Relaxed structures from a DFT study of the reaction Si-CH3 + H2O → Si-OH + CH4 of one molecule with one Si-CH3 bond in organosilicate glass (SiCOH) with two methyl groups to three Si (modelled as Si27C18O45H54)

They can include metastable forms, forms that only their symmetry keeps from distorting, and reference structures, such as a clean host or a free molecule. Many lattices were held, and may come from another functional. Learned potentials proposed many of the starting structures, and made any amorphous part.

A cell of the film with the gas or its products, at a minimum along the reaction's path (18 C, 56 H, 46 O and 27 Si atoms), relaxed in r2SCAN+rVV10:
147
Lattice="12.1381 -0.1756 0.0355 -0.1779 12.2876 0.3125 0.0369 0.3095 12.2571" pbc="T T T"
H 10.649 5.068 0.237
C 4.473 10.378 0.449
O 1.952 11.633 0.501
H 4.004 9.393 0.568
H 9.216 2.897 0.749
O 4.164 0.883 0.793
Si 10.562 9.307 0.794
C 9.882 2.052 0.942
H 5.465 10.34 0.908
O 7.138 4.386 1.05
O 5.082 6.859 0.977
H 8.137 9.101 1.043
Si 5.536 1.649 1.129
O 11.705 10.43 1.113
H 8.63 10.805 1.059
H 9.268 1.194 1.234
C 11.154 5.141 1.205
Si 3.396 11.653 1.216
H 11.826 4.285 1.292
Si -0.071 6.893 1.364
C 8.904 9.799 1.396
O 10.993 7.928 1.527
O 6.602 0.578 1.734
H 10.508 2.316 1.8
H 10.389 5.064 1.986
O 5.366 2.844 2.221
Si 6.455 4.045 2.51
H 8.866 9.797 2.488
Si 4.993 6.727 2.577
O 0.831 6.785 2.711
O 3.216 11.396 2.814
O 5.642 5.333 3.061
O 3.459 6.767 3.073
O 5.842 7.944 3.216
O 2.111 9.04 3.165
O 6.42 10.514 3.207
O 8.536 -0.031 3.369
H 8.326 2.705 3.383
Si 6.774 12.085 3.418
Si 2.063 7.452 3.498
H 11.369 12.046 3.462
C 7.734 3.558 3.727
H 1.606 1.308 3.9
H 8.415 4.395 3.915
Si 2.914 10.244 3.893
H 10.926 10.39 3.856
H -0.006 2.01 4.066
Si 5.822 9.293 4.092
H 1.425 3.038 4.232
C 11.006 11.402 4.267
O 6.11 0.366 4.366
C 1.017 2.047 4.454
H 10.951 6.037 4.47
O 4.297 9.646 4.502
H 7.27 3.281 4.678
H 10.936 7.765 4.845
Si 9.384 11.945 4.92
O 1.813 7.241 5.079
O 2.056 10.851 5.11
H 11.768 11.37 5.051
C 11.071 6.766 5.275
O 6.712 9.102 5.423
O 9.637 1.025 5.484
H 10.181 4.043 5.841
O 8.751 10.745 5.819
Si 5.725 0.217 5.953
H 10.27 6.601 6.005
Si 0.581 6.794 6.047
Si 1.059 1.743 6.282
H 5.443 2.595 6.45
O 3.978 12.152 6.366
O 0.844 5.259 6.513
Si 7.445 10.076 6.519
Si 2.544 11.444 6.552
O 1.661 0.289 6.676
H 7.123 2.07 6.726
C 9.721 3.596 6.727
H 8.647 3.796 6.695
C 6.073 1.787 6.837
Si 10.123 1.805 6.829
O 6.409 11.275 6.91
O 11.724 1.622 6.996
O 1.982 2.896 6.98
H 3.937 5.276 6.962
O 0.656 7.806 7.331
H 2.077 9.471 7.485
H 10.139 4.1 7.606
Si 1.737 4.389 7.57
O 2.645 10.243 7.627
H 9.042 8.844 7.846
H 5.867 1.679 7.907
C 3.359 5.203 7.89
H 7.424 8.127 8.005
C 7.977 9.068 7.958
O 9.371 1.153 8.11
H 3.216 6.218 8.277
H 9.937 6.863 8.528
H 3.685 0.839 8.583
H 3.957 4.643 8.617
O 0.816 4.278 8.907
Si 0.087 7.915 8.855
H 7.854 9.588 8.91
O 11.861 9.308 9.11
H 11.018 5.614 9.179
C 10.758 6.675 9.226
H 4.537 11.71 9.232
H 6.934 11.706 9.405
Si 9.392 0.263 9.462
H 5.753 7.457 9.536
O 10.121 11.219 9.496
H 7.4 4.017 9.553
C 3.845 12.432 9.668
O 1.336 7.5 9.805
H 2.98 11.897 10.065
H 4.516 0.709 10.151
H 2.112 1.752 10.236
H 10.385 6.896 10.233
Si 11.241 10.305 10.21
H 7.146 0.704 10.31
C 7.498 12.105 10.253
H 3.261 3.085 10.421
H 8.181 5.38 10.367
Si 0.956 3.892 10.481
C 7.845 4.346 10.5
C 5.903 7.767 10.575
O 10.074 1.099 10.671
H 8.727 3.725 10.682
H 5.614 8.819 10.654
C 2.301 2.688 10.769
H 6.972 7.693 10.802
O 0.257 11.419 10.839
O 11.639 3.191 11.025
H 7.492 11.359 11.055
Si 1.737 6.808 11.205
O 1.264 5.273 11.281
O 3.329 6.901 11.347
O 10.573 9.427 11.418
O 5.293 5.139 11.514
H 4.623 10.872 11.634
Si 4.892 6.717 11.691
Si 10.96 1.907 11.757
H 2.411 2.455 11.83
Si 6.601 4.213 11.843
O 6.139 2.646 12.021
O 0.033 1.127 12.245
O 0.983 7.589 12.404
Si 0.441 11.925 12.378

A cell of the film after the reaction, with the volatile product taken out (17 C, 52 H, 46 O and 27 Si atoms), relaxed in r2SCAN+rVV10:
142
Lattice="12.1381 -0.1756 0.0355 -0.1779 12.2876 0.3125 0.0369 0.3095 12.2571" pbc="T T T"
H 10.78 5.012 0.195
C 4.445 10.494 0.433
H 4.031 9.483 0.541
H 9.264 3.023 0.607
O 1.914 11.663 0.657
C 9.864 2.133 0.807
Si 10.621 9.243 0.837
H 5.472 10.484 0.806
O 4.103 0.936 0.94
H 9.183 1.303 1.024
O 7.111 4.416 1.051
C 11.317 5.083 1.146
O 4.672 6.659 1.135
Si 5.499 1.686 1.203
H 11.99 4.225 1.209
H 8.233 8.804 1.185
H 8.571 10.544 1.183
O 11.656 10.464 1.164
Si 0.11 6.827 1.28
Si 3.375 11.688 1.33
O 11.2 7.88 1.487
C 8.949 9.568 1.507
H 10.446 2.326 1.714
O 6.586 0.614 1.762
H 10.579 5.003 1.952
O 5.379 2.887 2.294
Si 6.508 4.058 2.544
O 1.036 6.7 2.607
H 8.954 9.568 2.6
Si 4.94 6.662 2.719
O 3.25 11.36 2.919
O 5.831 7.961 3.101
O 6.405 10.52 3.135
O 5.756 5.348 3.167
O 2.222 8.97 3.199
H 8.399 2.667 3.272
H 11.369 11.945 3.417
Si 6.78 12.074 3.411
O 3.532 6.686 3.506
Si 2.085 7.403 3.601
O 8.372 12.209 3.643
C 7.84 3.516 3.676
H 0.134 1.744 3.784
H 1.856 2.152 3.822
H 8.544 4.335 3.856
Si 5.871 9.276 4.028
Si 2.975 10.177 3.977
H 10.942 10.331 3.961
H 0.652 3.388 4.211
C 0.892 2.323 4.316
H 10.836 5.988 4.253
C 11.019 11.376 4.281
O 6.149 0.321 4.396
H 7.425 3.21 4.641
O 4.383 9.619 4.563
H 10.725 7.704 4.664
Si 9.394 11.956 4.899
C 10.853 6.7 5.084
O 1.558 7.292 5.115
H 11.788 11.416 5.058
O 2.094 10.694 5.217
O 6.849 9.066 5.293
O 9.638 1.078 5.395
H 9.992 6.492 5.727
H 9.98 4.116 5.908
O 8.767 10.803 5.861
Si 5.722 0.134 5.97
Si 0.293 6.767 5.99
Si 1.001 1.901 6.108
O 1.592 0.425 6.387
O 0.607 5.229 6.418
O 3.963 12.124 6.362
H 5.56 2.518 6.482
Si 7.474 10.028 6.466
H 3.75 5.444 6.624
Si 2.486 11.522 6.567
Si 10.089 1.833 6.766
O 1.968 2.994 6.836
C 9.568 3.595 6.776
H 8.484 3.733 6.78
C 6.074 1.66 6.927
O 11.7 1.761 6.895
O 6.358 11.139 6.886
H 7.145 1.869 6.981
O 0.214 7.708 7.31
Si 1.657 4.477 7.424
H 8.753 8.27 7.482
C 3.243 5.397 7.594
H 9.982 4.071 7.673
H 3.085 6.421 7.945
C 7.982 8.953 7.855
O 2.481 10.588 7.882
O 9.406 1.053 8.015
H 5.704 1.543 7.952
H 7.138 8.354 8.208
H 3.912 4.896 8.303
H 1.645 10.297 8.274
H 8.402 9.513 8.695
O 0.848 4.328 8.829
Si -0.002 7.865 8.901
H 9.75 7.042 9.031
O 12.001 9.305 9.195
Si 9.473 0.253 9.417
H 10.832 5.681 9.4
H 7.286 4.105 9.544
C 10.67 6.755 9.548
O 10.217 11.205 9.511
H 7.039 11.593 9.463
O 1.343 7.353 9.653
H 2.059 1.633 9.915
H 3.31 2.882 10.033
H 6.289 7.619 10.024
H 7.218 0.672 10.282
Si 11.311 10.297 10.269
C 7.6 12.074 10.271
Si 1.095 3.85 10.361
H 8.233 5.303 10.437
O 10.178 1.181 10.542
C 2.367 2.529 10.466
C 7.784 4.307 10.5
H 8.59 3.576 10.614
H 10.517 6.938 10.617
O 0.313 11.412 10.915
O 11.787 3.223 10.999
Si 1.876 6.752 11.053
O 3.459 7.035 11.103
C 6.187 7.809 11.097
H 7.64 11.379 11.118
O 1.584 5.169 11.188
H 5.948 8.868 11.23
H 2.568 2.247 11.502
O 5.259 5.151 11.52
O 10.602 9.429 11.453
H 7.16 7.618 11.564
H 4.493 11.042 11.621
Si 11.017 1.966 11.685
Si 4.884 6.719 11.797
Si 6.553 4.214 11.86
O 6.067 2.661 12.072
O 12.158 0.976 12.293
O 1.109 7.497 12.27
Si 0.429 11.947 12.453

A cell of the film after the reaction, with the volatile product taken out (17 C, 52 H, 46 O and 27 Si atoms), relaxed in r2SCAN+rVV10:
142
Lattice="12.1381 -0.1756 0.0355 -0.1779 12.2876 0.3125 0.0369 0.3095 12.2571" pbc="T T T"
H 10.825 4.972 0.177
C 4.498 10.476 0.4
H 4.081 9.468 0.512
H 9.282 2.98 0.631
O 1.969 11.65 0.577
C 9.902 2.105 0.836
Si 10.661 9.234 0.821
H 5.521 10.468 0.783
O 4.148 0.925 0.886
H 9.239 1.268 1.083
O 7.142 4.414 1.054
C 11.339 5.056 1.139
O 4.648 6.639 1.124
O 11.731 10.427 1.14
Si 5.542 1.67 1.177
H 12.014 4.2 1.227
H 8.264 8.863 1.172
H 8.655 10.591 1.206
Si 0.126 6.803 1.27
Si 3.417 11.677 1.276
O 11.211 7.854 1.46
C 9.003 9.597 1.508
O 6.619 0.593 1.744
H 10.499 2.326 1.726
H 10.583 4.983 1.928
O 5.405 2.867 2.27
Si 6.519 4.048 2.537
O 1.045 6.693 2.602
H 9.012 9.573 2.601
Si 4.933 6.649 2.706
O 3.265 11.354 2.864
O 5.832 7.946 3.077
O 6.438 10.498 3.116
O 5.745 5.331 3.151
O 2.227 8.971 3.186
H 8.413 2.675 3.29
Si 6.797 12.055 3.398
H 11.397 12.085 3.439
O 3.533 6.686 3.51
Si 2.087 7.406 3.597
H 1.481 1.449 3.722
C 7.842 3.519 3.686
O 8.384 12.204 3.653
H 8.536 4.346 3.873
Si 2.991 10.187 3.939
H 11.019 10.42 3.865
H 12.013 1.974 3.991
Si 5.883 9.261 4.005
H 1.313 3.17 4.096
H 10.834 5.986 4.219
C 0.91 2.175 4.31
C 11.058 11.441 4.255
O 6.137 0.294 4.368
O 4.396 9.624 4.529
H 7.418 3.212 4.647
H 10.716 7.698 4.647
Si 9.415 11.935 4.896
H 11.818 11.452 5.042
C 10.847 6.69 5.057
O 1.549 7.303 5.108
O 2.122 10.736 5.174
O 6.85 9.041 5.277
O 9.611 1.03 5.441
H 9.985 6.473 5.696
O 8.827 10.723 5.811
H 10.058 4.065 5.882
Si 5.758 0.114 5.955
Si 0.283 6.751 5.968
Si 1.019 1.832 6.128
O 0.604 5.206 6.369
Si 7.515 9.995 6.435
O 4.012 12.067 6.402
O 1.65 0.384 6.471
H 5.523 2.49 6.462
H 3.747 5.399 6.625
Si 2.526 11.477 6.572
Si 10.102 1.799 6.79
O 1.953 2.97 6.827
C 9.632 3.575 6.762
H 8.552 3.743 6.763
C 6.1 1.66 6.884
O 11.711 1.675 6.904
H 7.161 1.918 6.872
O 6.441 11.145 6.858
O 0.192 7.666 7.304
Si 1.632 4.457 7.398
H 8.755 8.218 7.473
H 10.059 4.061 7.647
C 3.215 5.379 7.583
C 7.995 8.919 7.833
O 2.508 10.468 7.831
H 5.795 1.538 7.93
H 3.049 6.414 7.9
O 9.407 1.075 8.066
H 7.136 8.34 8.182
H 1.667 10.21 8.234
H 3.868 4.901 8.322
H 8.416 9.477 8.673
O 0.801 4.315 8.793
Si -0.008 7.841 8.895
H 9.738 7.051 9.066
O 12.007 9.285 9.175
Si 9.467 0.22 9.435
H 10.806 5.671 9.402
H 7.042 11.551 9.444
O 10.216 11.183 9.484
H 7.357 4.063 9.553
C 10.664 6.746 9.563
O 1.341 7.331 9.641
H 2.043 1.615 9.838
H 3.287 2.872 9.956
H 6.33 7.579 10.039
Si 11.32 10.286 10.243
H 7.204 0.613 10.284
Si 1.068 3.82 10.32
C 7.593 12.023 10.265
C 2.35 2.508 10.395
H 8.21 5.356 10.407
C 7.83 4.335 10.504
O 10.165 1.102 10.601
H 8.684 3.667 10.649
H 10.532 6.921 10.636
O 0.319 11.414 10.876
O 11.769 3.173 10.966
Si 1.877 6.713 11.032
O 3.464 6.973 11.074
C 6.188 7.789 11.103
H 7.629 11.316 11.102
O 1.558 5.134 11.156
H 5.929 8.846 11.207
H 2.565 2.216 11.427
O 10.621 9.425 11.438
O 5.285 5.125 11.528
H 7.147 7.622 11.607
H 4.556 11.017 11.586
Si 11.029 1.923 11.698
Si 4.885 6.689 11.79
Si 6.597 4.21 11.858
O 6.135 2.648 12.057
O 0.055 1.129 12.259
O 1.131 7.46 12.261
Si 0.471 11.929 12.418

A cell of the film after the gas was taken out (18 C, 54 H, 45 O and 27 Si atoms), relaxed in r2SCAN+rVV10:
144
Lattice="12.1381 -0.1756 0.0355 -0.1779 12.2876 0.3125 0.0369 0.3095 12.2571" pbc="T T T"
O 12.055 0.676 0.059
H 10.863 5.085 0.338
C 4.432 10.592 0.549
H 9.295 3.151 0.596
H 3.975 9.596 0.6
O 1.921 11.808 0.727
C 9.836 2.222 0.792
H 9.102 1.423 0.94
Si 10.672 9.272 1
H 5.442 10.531 0.962
O 4.133 1.034 1.071
O 7.135 4.524 1.081
O 4.684 6.792 1.216
Si 5.537 1.791 1.272
H 12.072 4.274 1.331
C 11.401 5.135 1.289
H 8.593 10.531 1.328
O 11.714 10.5 1.284
Si 0.184 6.882 1.442
H 8.313 8.784 1.402
Si 3.367 11.8 1.437
H 10.376 2.348 1.736
O 11.267 7.925 1.67
C 9.005 9.584 1.688
O 6.663 0.719 1.756
H 10.663 5.039 2.093
O 5.462 2.978 2.383
Si 6.573 4.176 2.592
O 1.118 6.757 2.763
Si 4.996 6.79 2.792
H 9.021 9.626 2.781
O 3.2 11.463 3.018
O 5.814 5.467 3.211
O 5.896 8.091 3.153
O 6.463 10.656 3.206
O 8.689 0.003 3.256
H 8.499 2.829 3.321
O 2.218 9.068 3.381
Si 6.906 12.203 3.407
H 11.554 12.124 3.511
O 3.616 6.824 3.628
C 7.936 3.683 3.71
Si 2.148 7.488 3.756
H 1.277 1.16 3.888
H 8.632 4.517 3.853
H 11.11 10.47 3.91
H 0.988 2.901 4.099
Si 5.928 9.404 4.085
Si 3 10.29 4.103
H 2.615 2.238 4.29
H 10.918 6 4.345
C 11.155 11.489 4.306
O 6.365 0.531 4.406
C 1.553 2.039 4.474
O 4.44 9.742 4.619
H 7.545 3.4 4.692
H 10.827 7.723 4.733
Si 9.502 12.05 4.854
H 11.863 11.479 5.14
C 10.934 6.723 5.167
O 9.717 1.177 5.343
O 1.641 7.336 5.274
O 6.895 9.181 5.358
O 2.202 10.822 5.396
H 10.062 6.537 5.802
O 8.851 10.897 5.802
Si 5.892 0.337 5.961
H 10.173 4.159 5.991
Si 0.355 6.783 6.106
Si 1.283 1.829 6.286
O 4.124 12.361 6.276
H 5.799 2.724 6.484
O 0.681 5.239 6.509
Si 7.569 10.171 6.48
Si 10.259 1.836 6.731
Si 2.771 11.584 6.736
O 1.859 0.415 6.846
O 11.867 1.695 6.774
H 3.813 5.538 6.781
C 9.79 3.607 6.854
H 8.709 3.762 6.911
O 6.477 11.314 6.891
C 6.245 1.84 6.954
O 2.07 3.038 7.044
H 7.317 2.002 7.083
O 0.234 7.698 7.437
Si 1.719 4.534 7.558
H 8.85 8.441 7.559
C 3.278 5.499 7.737
H 10.25 4.037 7.751
H 3.779 9.629 7.802
O 9.587 0.991 7.945
H 5.798 1.733 7.949
C 8.079 9.14 7.902
H 3.077 6.527 8.055
C 3.078 10.411 8.111
H 7.233 8.557 8.276
H 2.148 9.934 8.431
H 3.942 5.042 8.48
H 8.5 9.726 8.723
O 0.897 4.42 8.961
H 9.755 6.917 9.044
Si -0.048 7.879 9.017
H 3.501 10.931 8.977
O 11.833 9.296 9.286
Si 9.53 0.381 9.439
H 7.061 11.796 9.519
H 7.223 4.194 9.575
H 10.869 5.633 9.558
C 10.654 6.704 9.632
O 1.309 7.458 9.806
O 10.163 11.255 9.752
H 2.13 1.737 10.017
H 7.257 1.046 10.091
H 3.397 2.97 10.149
H 6.356 7.742 10.123
C 7.607 12.384 10.264
H 8.201 5.387 10.439
Si 11.278 10.299 10.412
O 10.25 1.414 10.457
Si 1.185 3.953 10.492
C 7.742 4.396 10.519
C 2.449 2.624 10.577
H 8.542 3.658 10.623
H 10.425 6.943 10.677
O 0.337 11.38 11.015
O 11.894 3.333 11.163
Si 1.914 6.867 11.177
O 3.49 7.207 11.174
C 6.234 7.935 11.193
H 7.569 11.847 11.22
O 1.692 5.272 11.305
H 6.008 8.997 11.323
H 2.646 2.329 11.611
O 5.256 5.29 11.59
O 10.617 9.428 11.625
Si 11.041 2.066 11.712
H 7.195 7.732 11.68
H 4.538 11.178 11.747
Si 6.538 4.329 11.904
Si 4.906 6.862 11.876
O 6.028 2.786 12.124
O 1.175 7.573 12.432
Si 0.436 11.985 12.528

A cell of the film with the gas or its products, at a minimum along the reaction's path (18 C, 56 H, 46 O and 27 Si atoms), relaxed in r2SCAN+rVV10:
147
Lattice="12.0142 -0.9735 0.2358 -0.9962 12.2226 0.3549 0.2379 0.334 12.0871" pbc="T T T"
H 6.068 2.895 0.283
O 0.511 6.101 0.271
H 3.67 1.633 0.449
Si 2.008 5.537 0.521
H 1.197 8.783 0.541
H 7.735 2.579 0.793
O 4.218 8.679 0.919
H 9.965 9.714 1.322
Si 11.214 5.464 1.409
H 9.269 11.319 1.582
O 7.974 6.022 1.8
H -0.489 8.768 1.984
O 2.268 5.471 2.109
C 9.778 10.488 2.074
O 10.746 4.116 2.195
H 11.35 1.035 2.416
C -0.519 7.766 2.422
Si 4.676 8.451 2.438
H 10.742 10.86 2.434
O 5.791 7.286 2.498
H 9.635 1.415 2.569
Si 7.319 6.986 2.905
H 0.415 7.603 2.972
O 8.146 8.363 3.027
H 1.585 9.807 2.993
O 5.272 9.844 3
C 10.598 1.458 3.088
H 3.197 2.718 3.089
H 10.684 6.769 3.394
O 3.436 7.999 3.373
Si 11.002 3.201 3.522
H 7.248 3.647 3.547
Si 8.777 9.798 3.455
H 0.744 11.271 3.527
H 4.32 3.97 3.637
Si 2.076 4.839 3.596
H 5.723 0.281 3.843
C 3.333 3.525 3.817
O 0.542 4.332 3.75
C 1.537 10.564 3.78
H 2.489 11.106 3.77
H 7.627 1.942 3.857
O 7.549 10.784 3.9
H 10.529 0.819 3.974
H 0.891 2.019 4.163
C 7.362 2.893 4.332
O 7.348 6.178 4.294
Si 6.02 10.414 4.333
H 0.464 0.341 4.533
H 2.134 0.91 4.746
O 2.317 6.034 4.684
C 1.084 1.19 4.844
H 6.395 2.756 4.828
H 3.347 3.084 4.814
O 10.068 3.704 4.751
O 9.722 9.568 4.758
Si 3.117 7.419 4.856
C 5.066 11.83 4.99
H 6.601 0.199 5.376
O 6.105 9.221 5.45
Si 1.222 9.762 5.411
Si 8.667 3.391 5.533
O -0.278 9.149 5.487
H 4.178 11.422 5.488
O 2.236 8.514 5.647
O 9.377 7.098 5.697
O 4.477 7.182 5.708
Si 7.998 6.267 5.774
Si 10.164 8.495 5.878
H 3.746 0.526 6.196
O 8.262 4.777 6.309
O 4.147 1.387 6.383
Si 5.662 8.022 6.435
Si 0.618 1.629 6.565
O 8.857 2.242 6.649
O 1.431 10.827 6.626
H 7.645 11.331 6.556
H 5.478 4.839 6.704
O 6.927 7.04 6.714
H 3.464 1.893 6.849
O 11.028 0.799 6.87
O 1.328 3.024 7.054
H 3.927 4.206 7.242
H 1.058 6.136 7.171
H 5.376 3.191 7.325
O 9.877 9.124 7.336
Si 9.526 1.001 7.454
C 4.999 4.21 7.458
O 1.113 0.465 7.596
C 7.579 11.67 7.594
H 2.709 5.876 7.742
O 5.194 8.574 7.88
H 6.523 11.777 7.865
C 1.657 5.743 8.001
Si 0.922 11.285 8.122
H 10.918 6.351 8.189
H 8.02 10.88 8.208
H 4.072 0.024 8.413
Si 1.163 4.007 8.358
Si 10.398 8.663 8.822
O -0.086 10.176 8.755
H 1.444 6.358 8.884
H 9.318 6.461 8.926
O 9.597 1.372 9.039
O 11.621 3.059 9.041
C 10.348 6.834 8.991
Si 5.42 4.772 9.156
C 2.397 11.497 9.186
O 5.327 6.384 9.334
H 2.949 10.558 9.291
Si 5.506 7.978 9.368
O 2.043 3.325 9.55
O 6.921 4.239 9.473
O 7.01 8.377 9.791
Si 10.395 2.481 9.929
H 10.766 6.493 9.943
O 9.437 9.42 9.892
O 9.397 3.719 10.243
H 2.09 11.832 10.178
O 4.442 4.134 10.29
O 4.45 8.66 10.39
H 7.062 11.344 10.602
Si 7.914 4.123 10.746
Si 3.063 3.464 10.803
Si 8.085 9.131 10.752
H 4.036 1.211 10.945
H 1.371 9.222 10.863
H 11.622 0.841 11.285
O 7.987 5.623 11.37
C 7.403 10.699 11.418
C 11 1.719 11.491
C 3.395 1.829 11.579
H 7.226 1.916 11.614
Si 3.576 8.469 11.744
C 2 9.41 11.738
H 2.465 1.282 11.77
H 2.192 10.483 11.811
O 2.387 4.416 11.941
O 3.313 6.875 11.933
C 7.299 2.933 12.015
O 8.494 8.127 11.972
H 8.166 11.251 11.973
H 10.157 1.404 12.115
H 11.594 2.438 12.066
H 6.556 10.507 12.085
O 10.338 6.248 12.404
Si 8.76 6.589 12.38

A cell of the film with the gas or its products, at a minimum along the reaction's path (18 C, 56 H, 46 O and 27 Si atoms), relaxed in r2SCAN+rVV10:
147
Lattice="12.0142 -0.9735 0.2358 -0.9962 12.2226 0.3549 0.2379 0.334 12.0871" pbc="T T T"
O 2.416 4.016 0.291
O 0.585 5.971 0.421
H 5.674 2.972 0.458
O 10.06 5.451 0.466
Si 8.56 6.058 0.456
H 1.101 8.771 0.452
Si 2.101 5.521 0.785
H 7.279 2.411 0.964
O 4.115 8.761 1.145
Si 11.254 5.233 1.548
H 9.966 9.705 1.465
H 1.93 0.47 1.643
H 2.172 2.223 1.843
H 9.282 11.311 1.762
H -0.64 8.608 1.935
H 3.542 1.104 2.017
O 8.038 5.992 1.989
C 2.471 1.237 2.199
C 9.796 10.47 2.23
O 11.002 3.889 2.433
O 2.27 5.576 2.387
O 5.83 7.317 2.518
Si 4.706 8.479 2.611
H 10.767 10.832 2.578
H 11.649 0.904 2.699
C 11.388 6.672 2.691
H 9.924 1.111 3.011
Si 7.323 6.983 3.03
H 0.294 7.586 3.047
H 1.464 9.629 3.052
O 8.162 8.347 3.178
O 5.345 9.849 3.182
H 2.268 1.132 3.264
H 3.828 3.149 3.323
C 10.921 1.259 3.436
H 10.553 6.659 3.4
H 7.62 3.606 3.483
O 3.55 7.998 3.627
Si 8.827 9.761 3.625
H 0.552 11.064 3.555
H 2.309 11.02 3.747
H 7.864 1.884 3.846
Si 11.24 3.032 3.794
C 1.397 10.418 3.805
Si 2.22 4.928 3.873
H 5.858 0.273 4.02
O 0.792 4.148 4.052
O 7.618 10.746 4.124
C 3.67 3.839 4.155
H 4.56 4.476 4.239
H 11.011 0.633 4.33
C 7.613 2.857 4.282
O 7.251 6.188 4.432
Si 6.081 10.384 4.538
H 6.591 2.793 4.671
H 1.26 2.469 4.843
O 2.258 6.163 4.938
O 9.805 9.485 4.891
O 10.281 3.609 4.974
H 3.583 3.257 5.077
Si 3.149 7.497 5.113
C 5.153 11.826 5.19
O 1.416 1.708 5.427
Si 1.151 9.733 5.487
H 6.726 0.181 5.562
Si 8.801 3.321 5.614
O -0.264 8.932 5.596
O 6.141 9.163 5.627
H 4.235 11.481 5.681
O 9.346 7.031 5.798
Si 7.97 6.203 5.887
O 2.32 8.658 5.859
O 4.463 7.182 6.007
Si 10.201 8.382 6.001
O 8.287 4.695 6.345
O 1.16 10.915 6.586
O 8.899 2.158 6.727
Si 5.712 7.993 6.657
H 7.903 11.241 6.656
H 5.597 4.538 6.822
Si 0.776 1.86 6.91
O 6.937 6.947 6.892
O 11.177 0.87 7.058
H 0.776 6.389 7.052
H 3.877 4.578 7.231
H 4.821 3.114 7.529
O 9.944 9.018 7.46
Si 9.635 0.972 7.568
O 1.278 3.255 7.57
C 4.854 4.21 7.553
H 2.395 6.149 7.721
C 7.787 11.59 7.686
O 1.307 0.621 7.805
H 6.72 11.65 7.923
C 1.326 6.11 7.954
O 5.333 8.603 8.107
Si 0.969 11.354 8.141
H 8.239 10.833 8.332
H 10.937 6.332 8.415
H 3.279 12.054 8.392
Si 0.876 4.454 8.6
H 1.135 6.86 8.729
H 3.09 10.354 8.836
O -0.052 10.323 8.893
C 2.632 11.345 8.923
Si 10.48 8.686 8.973
O 9.607 1.356 9.15
O 11.306 3.371 9.168
C 10.469 6.867 9.246
Si 5.299 4.754 9.251
H 9.431 6.514 9.303
O 5.24 6.365 9.447
O 6.784 4.211 9.614
Si 5.57 7.93 9.577
H 2.799 1.45 9.96
O 1.675 4.218 9.987
O 7.098 8.184 10.028
O 9.454 9.422 10.002
H 2.624 11.626 9.976
Si 10.27 2.514 10.085
H 10.973 6.561 10.169
O 4.296 4.1 10.343
O 9.124 3.531 10.57
O 4.567 8.639 10.629
H 1.497 9.123 10.778
Si 2.86 3.645 10.917
Si 8.196 8.975 10.934
H 7.015 11.099 10.918
C 2.792 1.813 10.993
Si 7.653 4.035 10.97
H 11.675 0.877 11.282
H 1.878 1.446 11.467
H 3.652 1.387 11.516
C 11.048 1.731 11.559
O 7.822 5.521 11.62
H 6.661 1.916 11.738
C 2.007 9.37 11.713
H 2.155 10.453 11.746
C 7.458 10.471 11.7
Si 3.598 8.477 11.922
H 11.653 2.447 12.125
O 8.776 7.932 12.053
H 10.256 1.364 12.224
C 6.861 2.896 12.185
O 3.365 6.884 12.172
H 8.22 11.07 12.205
H 6.672 10.222 12.42
